Relaxed surfaces of VGa3O6 (Ia-3)

Miller indices refer to the conventional cell with roughly a = 9.3 Å. A slab's termination, or an adsorbate's site, needn't be the most stable one. Unless it was free, the lattice is the bulk crystal's, which may come from another functional.

A (111) slab with NH3 added as an adsorbate (48 Ga, 3 H, 1 N, 96 O and 16 V atoms), relaxed in r2SCAN+U with the first 46 atoms held:
164
Lattice="13.1695 0 0 6.5847 11.4051 0 0 0 24.5812" pbc="T T F"
O 14.934 4.67 6.007
O 4.959 4.895 6.015
O 16.327 7.548 6.032
O 3.521 1.948 6.276
O 13.087 7.386 6.284
O 6.435 7.783 6.292
O 9.974 7.635 6.385
O 8.219 10.336 6.416
O 11.43 10.52 6.406
O 6.349 1.97 6.547
O 11.701 4.914 6.532
O 18.156 10.212 6.551
Ga 3.159 0.133 6.804
V 16.461 5.704 6.809
Ga 8.194 8.369 6.801
Ga 11.686 8.601 6.801
O 8.47 0.685 6.942
O 11.626 1.288 6.935
Ga 4.939 3.176 6.864
O 9.529 3.708 6.906
Ga 13.447 5.535 6.852
Ga 17.829 8.391 6.876
V 6.52 0.049 7.024
Ga 1.993 3.013 7
V 9.943 5.71 7.007
Ga 6.274 5.923 7.01
Ga 14.768 8.172 7.023
V 6.568 11.328 7.015
Ga 7.982 2.692 7.205
Ga 11.511 3.144 7.201
Ga 16.72 11.269 7.212
O 1.48 1.231 7.591
O 8.071 6.375 7.608
O 13.452 9.488 7.634
O 13.443 3.534 7.784
O 6.694 4.174 7.793
O 16.064 9.416 7.797
O 3.408 3.937 7.955
O 14.861 6.481 7.961
O 4.764 6.682 7.959
O 11.244 8.441 8.652
O 8.283 8.744 8.676
O 10.04 11.305 8.664
O 6.425 0.27 8.947
O 10.185 5.672 8.929
O 6.449 11.12 8.941
O 10.126 0.199 9.145
O 8.287 2.548 9.136
O 11.241 2.96 9.132
O 18.237 8.851 9.337
O 5.133 2.589 9.363
O 12.839 5.67 9.367
Ga 1.664 0.766 9.468
Ga 8.391 6.723 9.486
Ga 13.028 9.632 9.507
Ga 11.738 1.085 9.637
V 9.895 9.488 9.585
Ga 8.243 0.717 9.65
V 6.583 3.782 9.688
V 13.166 3.814 9.679
Ga 9.669 3.901 9.655
V 16.477 9.518 9.687
Ga 6.792 9.359 9.827
Ga 4.714 0.844 9.859
Ga 3.598 3.709 9.89
Ga 14.573 6.438 9.889
Ga 11.516 6.881 9.854
Ga 4.866 6.966 9.887
O 15.038 4.502 10.152
O 5.057 5.069 10.157
O 16.122 7.555 10.154
O 13.416 1.865 10.251
O 8.144 4.96 10.278
O 14.678 10.271 10.261
O 2.969 1.779 10.394
O 6.859 7.39 10.374
O 13.172 7.969 10.377
O 9.764 7.653 10.581
O 11.468 10.326 10.585
O 8.413 10.5 10.559
O 11.382 0.941 11.51
O 8.225 1.093 11.505
O 10.01 3.675 11.513
O 6.541 3.452 11.728
O 12.911 4.014 11.694
O 16.782 9.669 11.712
O 6.363 9.542 11.795
O 5.079 1.144 11.852
O 3.62 3.873 11.939
O 14.69 6.35 11.926
O 11.622 6.42 11.852
O 4.717 6.917 11.929
Ga 12.976 2.05 12.24
Ga 8.207 4.5 12.248
Ga 14.887 4.453 12.2
Ga 5.175 4.971 12.198
Ga 16.151 7.714 12.193
Ga 14.992 10.591 12.263
V 3.276 1.905 12.406
Ga 10.084 7.474 12.436
V 6.593 7.596 12.398
V 13.16 7.629 12.397
Ga 8.038 10.322 12.409
V 9.869 1.893 12.499
Ga 11.519 10.7 12.483
Ga 6.74 1.783 12.631
Ga 11.383 4.646 12.619
Ga 18.137 10.644 12.573
O 6.909 5.746 12.744
O 14.619 8.828 12.729
O 1.514 2.568 12.774
O 8.52 8.443 12.947
O 11.456 8.84 12.923
O 9.612 11.226 12.932
O 13.322 0.269 13.128
O 9.566 5.672 13.155
O 13.305 11.123 13.189
O 9.661 0.19 13.41
O 11.518 2.683 13.422
O 8.42 2.905 13.422
O 15.007 4.75 14.131
O 4.891 4.923 14.134
O 16.337 7.479 14.123
O 3.675 2.003 14.301
O 13.092 7.288 14.318
O 6.295 7.919 14.278
O 18.23 10.213 14.448
O 6.27 1.876 14.533
O 11.718 5.065 14.488
Ga 2.989 0.126 14.86
Ga 8.219 8.265 14.873
Ga 11.745 8.74 14.855
V 13.183 0.074 15.049
Ga 4.983 3.24 15.071
Ga 13.502 5.509 15.091
V 9.832 5.709 15.065
Ga 17.741 8.42 15.059
O 11.19 10.647 15.083
V 6.569 -0.001 15.212
Ga 1.942 3.017 15.197
Ga 6.312 5.868 15.212
O 10.219 7.683 15.167
Ga 14.791 8.261 15.191
O 8.096 10.114 15.173
Ga 8.126 2.814 15.307
Ga 11.608 3.053 15.281
V 16.469 5.722 15.283
Ga 16.601 11.329 15.27
O 1.595 1.198 15.549
O 8.039 6.506 15.543
O 13.376 9.497 15.558
O 8.459 0.967 15.737
O 11.586 1.088 15.665
O 9.81 3.801 15.682
O 13.352 3.649 15.812
O 6.689 4.017 15.798
O 16.216 9.491 15.781
O 3.439 3.863 16.076
O 14.808 6.544 16.083
O 4.828 6.756 16.058
N 6.15 0.456 17.291
H 5.554 1.251 17.496
H 7.047 0.615 17.739
H 12.302 11.045 17.711

A (111) slab with NH3 added as an adsorbate (48 Ga, 3 H, 1 N, 96 O and 16 V atoms), relaxed in r2SCAN+U with the first 46 atoms held:
164
Lattice="13.1695 0 0 6.5847 11.4051 0 0 0 24.5812" pbc="T T F"
O 14.934 4.67 6.007
O 4.959 4.895 6.015
O 16.327 7.548 6.032
O 3.521 1.948 6.276
O 13.087 7.386 6.284
O 6.435 7.783 6.292
O 9.974 7.635 6.385
O 8.219 10.336 6.416
O 11.43 10.52 6.406
O 6.349 1.97 6.547
O 11.701 4.914 6.532
O 18.156 10.212 6.551
Ga 3.159 0.133 6.804
V 16.461 5.704 6.809
Ga 8.194 8.369 6.801
Ga 11.686 8.601 6.801
O 8.47 0.685 6.942
O 11.626 1.288 6.935
Ga 4.939 3.176 6.864
O 9.529 3.708 6.906
Ga 13.447 5.535 6.852
Ga 17.829 8.391 6.876
V 6.52 0.049 7.024
Ga 1.993 3.013 7
V 9.943 5.71 7.007
Ga 6.274 5.923 7.01
Ga 14.768 8.172 7.023
V 6.568 11.328 7.015
Ga 7.982 2.692 7.205
Ga 11.511 3.144 7.201
Ga 16.72 11.269 7.212
O 1.48 1.231 7.591
O 8.071 6.375 7.608
O 13.452 9.488 7.634
O 13.443 3.534 7.784
O 6.694 4.174 7.793
O 16.064 9.416 7.797
O 3.408 3.937 7.955
O 14.861 6.481 7.961
O 4.764 6.682 7.959
O 11.244 8.441 8.652
O 8.283 8.744 8.676
O 10.04 11.305 8.664
O 6.425 0.27 8.947
O 10.185 5.672 8.929
O 6.449 11.12 8.941
O 10.121 0.197 9.142
O 8.288 2.551 9.139
O 11.237 2.956 9.132
O 18.235 8.848 9.334
O 5.141 2.603 9.365
O 12.834 5.669 9.371
Ga 1.66 0.772 9.468
Ga 8.404 6.718 9.496
Ga 13.031 9.621 9.502
Ga 8.243 0.721 9.645
Ga 11.732 1.081 9.634
V 9.892 9.482 9.582
V 6.594 3.796 9.694
V 13.154 3.817 9.685
Ga 9.673 3.9 9.672
V 16.478 9.514 9.681
Ga 4.71 0.855 9.825
Ga 6.793 9.354 9.817
Ga 3.593 3.714 9.893
Ga 14.568 6.437 9.891
Ga 11.513 6.886 9.868
Ga 4.866 6.964 9.888
O 15.028 4.501 10.159
O 5.056 5.071 10.164
O 16.122 7.553 10.158
O 13.406 1.864 10.252
O 8.16 4.961 10.302
O 14.679 10.274 10.263
O 2.967 1.79 10.38
O 6.857 7.379 10.369
O 13.184 7.965 10.376
O 9.769 7.658 10.596
O 11.473 10.315 10.553
O 8.43 10.516 10.56
O 11.375 0.904 11.505
O 8.223 1.1 11.508
O 10.033 3.652 11.523
O 6.563 3.473 11.734
O 12.879 4.006 11.716
O 16.777 9.675 11.713
O 5.065 1.135 11.803
O 11.634 6.433 11.843
O 6.368 9.536 11.764
O 3.618 3.872 11.943
O 14.696 6.34 11.936
O 4.717 6.921 11.934
Ga 12.976 2.038 12.229
Ga 14.868 4.447 12.214
Ga 5.178 4.97 12.202
Ga 16.147 7.699 12.198
Ga 15.017 10.569 12.244
Ga 8.255 4.552 12.303
V 3.274 1.908 12.401
V 6.599 7.6 12.39
V 13.165 7.615 12.411
Ga 8.061 10.321 12.403
Ga 11.498 10.687 12.415
Ga 6.708 1.79 12.545
V 9.879 1.875 12.513
Ga 10.076 7.462 12.486
Ga 18.167 10.624 12.543
Ga 11.333 4.684 12.614
O 1.517 2.555 12.742
O 14.623 8.819 12.743
O 6.901 5.751 12.773
O 8.499 8.471 12.91
O 11.492 8.871 12.92
O 9.651 11.212 12.959
O 0.182 0.242 13.118
O 13.295 11.126 13.137
O 9.587 5.705 13.161
O 9.609 0.195 13.446
O 11.545 2.555 13.442
O 8.51 2.967 13.467
O 4.882 4.92 14.133
O 16.34 7.469 14.132
O 14.961 4.721 14.154
O 3.681 2.01 14.297
O 13.007 7.19 14.295
O 6.321 7.919 14.282
O 6.269 1.907 14.428
O 18.223 10.193 14.41
O 11.661 4.906 14.496
Ga 8.256 8.269 14.848
Ga 3.034 0.148 14.886
Ga 11.782 8.725 14.853
V 0.034 0.029 15.035
O 10.181 7.823 15.031
Ga 4.962 3.246 15.071
Ga 13.438 5.488 15.136
Ga 17.769 8.389 15.054
V 13.191 11.336 15.05
Ga 7.934 2.689 15.228
Ga 1.942 3.017 15.23
Ga 6.347 5.864 15.191
Ga 14.828 8.234 15.238
O 8.116 10.125 15.175
O 11.286 10.741 15.193
Ga 11.709 2.945 15.253
V 16.462 5.707 15.28
V 9.971 5.801 15.334
Ga 16.604 11.259 15.27
O 1.597 1.195 15.535
O 8.087 6.495 15.521
O 13.404 9.412 15.536
O 8.275 0.831 15.707
O 11.577 1.015 15.707
O 6.667 3.996 15.807
O 16.256 9.455 15.816
O 9.787 3.505 15.864
O 13.358 3.619 15.878
O 4.849 6.731 16.044
O 3.43 3.867 16.083
O 14.797 6.523 16.079
H 9.757 3.56 16.829
N 10.86 5.942 17.009
H 10.984 6.838 17.464
H 11.239 5.225 17.619

A (111) slab with NH3 added as an adsorbate (48 Ga, 3 H, 1 N, 96 O and 16 V atoms), relaxed in r2SCAN+U with the first 46 atoms held:
164
Lattice="13.1695 0 0 6.5847 11.4051 0 0 0 24.5812" pbc="T T F"
O 14.934 4.67 6.007
O 4.959 4.895 6.015
O 16.327 7.548 6.032
O 3.521 1.948 6.276
O 13.087 7.386 6.284
O 6.435 7.783 6.292
O 9.974 7.635 6.385
O 8.219 10.336 6.416
O 11.43 10.52 6.406
O 6.349 1.97 6.547
O 11.701 4.914 6.532
O 18.156 10.212 6.551
Ga 3.159 0.133 6.804
V 16.461 5.704 6.809
Ga 8.194 8.369 6.801
Ga 11.686 8.601 6.801
O 8.47 0.685 6.942
O 11.626 1.288 6.935
Ga 4.939 3.176 6.864
O 9.529 3.708 6.906
Ga 13.447 5.535 6.852
Ga 17.829 8.391 6.876
V 6.52 0.049 7.024
Ga 1.993 3.013 7
V 9.943 5.71 7.007
Ga 6.274 5.923 7.01
Ga 14.768 8.172 7.023
V 6.568 11.328 7.015
Ga 7.982 2.692 7.205
Ga 11.511 3.144 7.201
Ga 16.72 11.269 7.212
O 1.48 1.231 7.591
O 8.071 6.375 7.608
O 13.452 9.488 7.634
O 13.443 3.534 7.784
O 6.694 4.174 7.793
O 16.064 9.416 7.797
O 3.408 3.937 7.955
O 14.861 6.481 7.961
O 4.764 6.682 7.959
O 11.244 8.441 8.652
O 8.283 8.744 8.676
O 10.04 11.305 8.664
O 6.425 0.27 8.947
O 10.185 5.672 8.929
O 6.449 11.12 8.941
O 10.13 0.198 9.144
O 8.286 2.55 9.138
O 11.239 2.957 9.13
O 18.245 8.846 9.337
O 5.135 2.598 9.354
O 12.833 5.67 9.377
Ga 1.662 0.77 9.468
Ga 8.405 6.721 9.493
Ga 13.031 9.623 9.501
Ga 8.245 0.716 9.64
Ga 11.739 1.086 9.639
V 9.896 9.483 9.584
V 6.584 3.792 9.69
V 13.156 3.815 9.683
Ga 9.671 3.9 9.663
V 16.484 9.514 9.681
Ga 4.715 0.853 9.838
Ga 6.798 9.359 9.828
Ga 3.593 3.709 9.888
Ga 14.571 6.435 9.89
Ga 11.513 6.883 9.873
Ga 4.866 6.965 9.888
O 15.028 4.498 10.149
O 13.413 1.869 10.249
O 5.051 5.073 10.158
O 16.124 7.553 10.156
O 14.683 10.265 10.246
O 8.152 4.963 10.296
O 2.971 1.781 10.387
O 6.867 7.38 10.382
O 13.171 7.964 10.376
O 9.78 7.651 10.601
O 11.474 10.321 10.562
O 8.422 10.508 10.565
O 11.391 0.937 11.517
O 8.233 1.079 11.497
O 10.026 3.656 11.512
O 6.531 3.476 11.715
O 12.894 4.015 11.715
O 16.791 9.679 11.701
O 5.084 1.142 11.826
O 6.372 9.538 11.791
O 3.61 3.868 11.932
O 14.698 6.34 11.927
O 11.63 6.419 11.883
O 4.723 6.921 11.935
Ga 12.967 2.054 12.244
Ga 14.873 4.442 12.198
Ga 5.167 4.964 12.198
Ga 16.15 7.7 12.196
Ga 15.027 10.583 12.235
Ga 8.226 4.527 12.272
V 3.28 1.903 12.405
V 6.605 7.598 12.394
V 13.173 7.626 12.401
Ga 8.055 10.325 12.413
Ga 11.516 10.702 12.43
V 9.871 1.89 12.499
Ga 10.089 7.454 12.488
Ga 6.74 1.815 12.601
Ga 18.152 10.636 12.57
Ga 11.348 4.649 12.653
O 14.63 8.829 12.709
O 1.515 2.55 12.754
O 6.898 5.741 12.794
O 8.516 8.456 12.921
O 11.497 8.876 12.927
O 9.646 11.211 12.957
O 0.159 0.256 13.136
O 9.558 5.666 13.17
O 13.317 11.136 13.16
O 9.665 0.183 13.427
O 11.518 2.677 13.439
O 8.411 2.893 13.39
O 14.975 4.717 14.138
O 4.864 4.906 14.122
O 16.329 7.454 14.128
O 3.677 2.001 14.297
O 13.099 7.243 14.301
O 6.338 7.886 14.298
O 18.239 10.162 14.43
O 6.276 1.907 14.49
O 11.66 5.078 14.55
Ga 3.038 0.156 14.884
Ga 8.279 8.272 14.852
Ga 11.785 8.753 14.852
V 0.025 0.032 15.05
Ga 4.986 3.234 15.081
Ga 13.478 5.483 15.087
Ga 6.34 5.862 15.139
O 10.215 7.778 15.065
Ga 17.759 8.377 15.058
V 13.211 11.357 15.075
Ga 1.917 3.006 15.21
V 9.876 5.696 15.214
Ga 14.8 8.212 15.231
O 8.125 10.116 15.178
O 11.281 10.735 15.188
Ga 8.075 2.764 15.273
Ga 11.55 2.949 15.31
V 3.298 5.69 15.282
Ga 16.586 11.249 15.276
O 1.592 1.188 15.546
O 8.107 6.479 15.52
O 13.401 9.427 15.571
O 8.308 0.831 15.69
O 11.556 1.002 15.684
O 9.773 3.594 15.699
O 13.295 3.613 15.813
O 6.69 4.033 15.776
O 16.241 9.437 15.805
O 4.849 6.72 16.039
O 3.42 3.853 16.072
O 14.792 6.496 16.102
N 10.439 5.846 17.301
H 11.32 5.41 17.558
H 10.465 6.813 17.607
H 9.714 5.363 17.822

A (111) slab with NH3 added as an adsorbate (48 Ga, 3 H, 1 N, 96 O and 16 V atoms), relaxed in r2SCAN+U with the first 46 atoms held:
164
Lattice="13.1695 0 0 6.5847 11.4051 0 0 0 24.5812" pbc="T T F"
O 14.934 4.67 6.007
O 4.959 4.895 6.015
O 16.327 7.548 6.032
O 3.521 1.948 6.276
O 13.087 7.386 6.284
O 6.435 7.783 6.292
O 9.974 7.635 6.385
O 8.219 10.336 6.416
O 11.43 10.52 6.406
O 6.349 1.97 6.547
O 11.701 4.914 6.532
O 18.156 10.212 6.551
Ga 3.159 0.133 6.804
V 16.461 5.704 6.809
Ga 8.194 8.369 6.801
Ga 11.686 8.601 6.801
O 8.47 0.685 6.942
O 11.626 1.288 6.935
Ga 4.939 3.176 6.864
O 9.529 3.708 6.906
Ga 13.447 5.535 6.852
Ga 17.829 8.391 6.876
V 6.52 0.049 7.024
Ga 1.993 3.013 7
V 9.943 5.71 7.007
Ga 6.274 5.923 7.01
Ga 14.768 8.172 7.023
V 6.568 11.328 7.015
Ga 7.982 2.692 7.205
Ga 11.511 3.144 7.201
Ga 16.72 11.269 7.212
O 1.48 1.231 7.591
O 8.071 6.375 7.608
O 13.452 9.488 7.634
O 13.443 3.534 7.784
O 6.694 4.174 7.793
O 16.064 9.416 7.797
O 3.408 3.937 7.955
O 14.861 6.481 7.961
O 4.764 6.682 7.959
O 11.244 8.441 8.652
O 8.283 8.744 8.676
O 10.04 11.305 8.664
O 6.425 0.27 8.947
O 10.185 5.672 8.929
O 6.449 11.12 8.941
O 10.128 0.201 9.143
O 8.284 2.549 9.136
O 11.241 2.956 9.134
O 18.245 8.853 9.347
O 5.127 2.594 9.352
O 12.84 5.662 9.369
Ga 1.655 0.759 9.474
Ga 8.393 6.724 9.486
Ga 13.034 9.621 9.502
Ga 8.244 0.716 9.64
Ga 11.737 1.083 9.648
V 9.889 9.483 9.584
V 6.578 3.789 9.684
V 13.165 3.807 9.684
Ga 9.669 3.9 9.653
V 16.487 9.521 9.685
Ga 4.713 0.849 9.84
Ga 6.801 9.363 9.846
Ga 3.593 3.709 9.889
Ga 14.573 6.439 9.889
Ga 11.519 6.878 9.851
Ga 4.864 6.969 9.889
O 15.037 4.501 10.152
O 5.047 5.073 10.16
O 16.124 7.562 10.153
O 14.686 10.266 10.247
O 13.412 1.858 10.267
O 8.144 4.962 10.277
O 2.96 1.781 10.395
O 6.86 7.386 10.378
O 13.169 7.96 10.372
O 9.774 7.65 10.576
O 11.476 10.31 10.566
O 8.413 10.495 10.58
O 11.371 0.926 11.52
O 8.22 1.08 11.499
O 10.004 3.665 11.509
O 6.531 3.465 11.705
O 12.92 4.009 11.702
O 16.796 9.69 11.728
O 5.077 1.139 11.82
O 6.369 9.533 11.812
O 3.614 3.861 11.941
O 14.697 6.35 11.92
O 11.623 6.413 11.856
O 4.709 6.921 11.937
Ga 8.203 4.504 12.243
Ga 14.876 4.45 12.197
Ga 5.161 4.973 12.202
Ga 16.144 7.718 12.193
Ga 15.025 10.586 12.24
Ga 12.982 2.017 12.269
V 3.277 1.891 12.401
Ga 10.095 7.463 12.433
V 6.594 7.589 12.398
V 13.166 7.62 12.405
Ga 11.512 10.687 12.431
V 9.863 1.887 12.498
Ga 8.042 10.328 12.459
Ga 6.726 1.81 12.598
Ga 11.381 4.63 12.619
Ga 18.175 10.655 12.594
O 14.611 8.834 12.694
O 1.517 2.561 12.802
O 6.896 5.735 12.761
O 8.525 8.407 12.92
O 9.664 11.208 12.931
O 11.466 8.854 12.952
O 9.56 5.661 13.147
O 0.171 0.26 13.151
O 13.299 11.134 13.164
O 9.625 0.198 13.442
O 11.51 2.677 13.403
O 8.404 2.9 13.408
O 14.981 4.753 14.121
O 4.857 4.926 14.132
O 16.317 7.499 14.135
O 3.624 1.977 14.322
O 13.077 7.232 14.299
O 6.299 7.926 14.277
O 6.229 1.923 14.467
O 11.679 5.029 14.507
O 18.25 10.227 14.477
Ga 8.265 8.235 14.845
Ga 3.017 0.097 14.864
Ga 11.781 8.699 14.881
Ga 17.746 8.416 15.048
Ga 1.9 2.985 15.145
Ga 4.942 3.236 15.081
Ga 13.475 5.477 15.089
V 9.804 5.682 15.063
O 8.218 10.076 15.075
V 13.175 11.368 15.074
V 13.167 0.003 15.188
Ga 6.29 5.866 15.21
O 10.233 7.663 15.164
O 11.274 10.706 15.195
Ga 8.018 2.814 15.283
Ga 11.533 3.03 15.269
V 16.442 5.707 15.279
Ga 14.809 8.241 15.252
Ga 16.538 11.35 15.297
O 1.533 1.138 15.529
O 8.025 6.496 15.541
O 13.398 9.43 15.566
O 8.249 0.9 15.712
O 11.395 1.155 15.705
O 9.72 3.787 15.66
O 13.321 3.605 15.783
O 6.628 4.029 15.814
O 16.245 9.5 15.821
O 3.382 3.856 16.053
O 14.792 6.517 16.095
O 4.815 6.76 16.058
N 6.301 10.767 17.241
H 18.605 10.269 17.434
H 7.072 10.211 17.594
H 12.838 0.226 17.773

A (111) slab (48 Ga, 96 O and 16 V atoms), relaxed in r2SCAN+U with the first 46 atoms held:
160
Lattice="13.1695 0 0 6.5847 11.4051 0 0 0 24.5812" pbc="T T F"
O 14.934 4.67 6.007
O 4.959 4.895 6.015
O 16.327 7.548 6.032
O 3.521 1.948 6.276
O 13.087 7.386 6.284
O 6.435 7.783 6.292
O 9.974 7.635 6.385
O 8.219 10.336 6.416
O 11.43 10.52 6.406
O 6.349 1.97 6.547
O 11.701 4.914 6.532
O 18.156 10.212 6.551
Ga 3.159 0.133 6.804
V 16.461 5.704 6.809
Ga 8.194 8.369 6.801
Ga 11.686 8.601 6.801
O 8.47 0.685 6.942
O 11.626 1.288 6.935
Ga 4.939 3.176 6.864
O 9.529 3.708 6.906
Ga 13.447 5.535 6.852
Ga 17.829 8.391 6.876
V 6.52 0.049 7.024
Ga 1.993 3.013 7
V 9.943 5.71 7.007
Ga 6.274 5.923 7.01
Ga 14.768 8.172 7.023
V 6.568 11.328 7.015
Ga 7.982 2.692 7.205
Ga 11.511 3.144 7.201
Ga 16.72 11.269 7.212
O 1.48 1.231 7.591
O 8.071 6.375 7.608
O 13.452 9.488 7.634
O 13.443 3.534 7.784
O 6.694 4.174 7.793
O 16.064 9.416 7.797
O 3.408 3.937 7.955
O 14.861 6.481 7.961
O 4.764 6.682 7.959
O 11.244 8.441 8.652
O 8.283 8.744 8.676
O 10.04 11.305 8.664
O 6.425 0.27 8.947
O 10.185 5.672 8.929
O 6.449 11.12 8.941
O 10.127 0.199 9.144
O 8.286 2.549 9.137
O 11.239 2.958 9.133
O 18.24 8.85 9.34
O 5.133 2.594 9.354
O 12.837 5.667 9.371
Ga 1.662 0.768 9.47
Ga 8.395 6.722 9.489
Ga 13.03 9.624 9.504
Ga 8.243 0.717 9.644
Ga 11.737 1.083 9.641
V 9.893 9.484 9.584
V 6.582 3.788 9.686
V 13.162 3.812 9.681
Ga 9.671 3.9 9.658
V 16.481 9.517 9.683
Ga 4.713 0.85 9.845
Ga 6.796 9.358 9.831
Ga 3.595 3.709 9.89
Ga 14.571 6.437 9.891
Ga 11.517 6.882 9.86
Ga 4.866 6.966 9.889
O 15.034 4.5 10.152
O 5.052 5.072 10.159
O 16.122 7.556 10.156
O 14.682 10.268 10.25
O 13.411 1.864 10.252
O 8.148 4.96 10.28
O 2.969 1.781 10.39
O 6.862 7.388 10.376
O 13.169 7.963 10.376
O 9.77 7.655 10.589
O 11.472 10.314 10.572
O 8.422 10.504 10.57
O 11.382 0.931 11.517
O 8.223 1.084 11.503
O 10.013 3.67 11.516
O 6.538 3.462 11.713
O 12.904 4.011 11.7
O 16.787 9.684 11.712
O 5.077 1.137 11.828
O 6.375 9.538 11.794
O 3.619 3.868 11.939
O 14.692 6.344 11.926
O 11.622 6.421 11.862
O 4.716 6.923 11.933
Ga 12.973 2.046 12.243
Ga 14.882 4.446 12.201
Ga 8.21 4.505 12.247
Ga 5.17 4.972 12.201
Ga 16.146 7.707 12.196
Ga 15.019 10.584 12.241
V 3.278 1.901 12.41
V 6.598 7.593 12.402
V 13.166 7.624 12.408
Ga 8.053 10.319 12.425
Ga 11.507 10.694 12.446
V 9.868 1.887 12.506
Ga 10.091 7.474 12.454
Ga 6.73 1.804 12.605
Ga 11.375 4.645 12.626
Ga 18.16 10.636 12.57
O 6.903 5.743 12.746
O 14.618 8.829 12.704
O 1.517 2.557 12.755
O 8.524 8.441 12.946
O 11.468 8.86 12.95
O 9.641 11.21 12.958
O 0.165 0.261 13.132
O 9.557 5.673 13.154
O 13.304 11.127 13.165
O 9.634 0.197 13.436
O 11.519 2.665 13.427
O 8.421 2.908 13.414
O 14.984 4.732 14.131
O 4.879 4.919 14.132
O 16.328 7.477 14.127
O 3.673 1.995 14.303
O 13.076 7.242 14.305
O 6.306 7.922 14.282
O 18.23 10.206 14.438
O 6.269 1.904 14.486
O 11.681 5.04 14.507
Ga 3.028 0.139 14.89
Ga 8.237 8.266 14.877
Ga 11.768 8.717 14.884
V 13.183 0.073 15.057
Ga 4.973 3.231 15.082
Ga 13.48 5.488 15.092
V 9.798 5.679 15.078
O 10.218 7.685 15.146
Ga 17.75 8.406 15.058
V 13.214 11.354 15.086
Ga 1.922 3.014 15.216
Ga 6.301 5.857 15.221
Ga 14.807 8.231 15.241
O 8.12 10.117 15.164
O 11.269 10.71 15.177
Ga 8.054 2.792 15.29
Ga 11.573 3.033 15.287
V 16.458 5.706 15.279
Ga 16.588 11.29 15.282
O 1.586 1.19 15.541
O 8.038 6.494 15.534
O 13.398 9.435 15.56
O 8.311 0.883 15.708
O 11.541 1.062 15.676
O 9.769 3.751 15.679
O 13.325 3.628 15.809
O 6.663 4.021 15.806
O 16.234 9.47 15.8
O 3.42 3.864 16.067
O 14.799 6.513 16.088
O 4.824 6.748 16.054
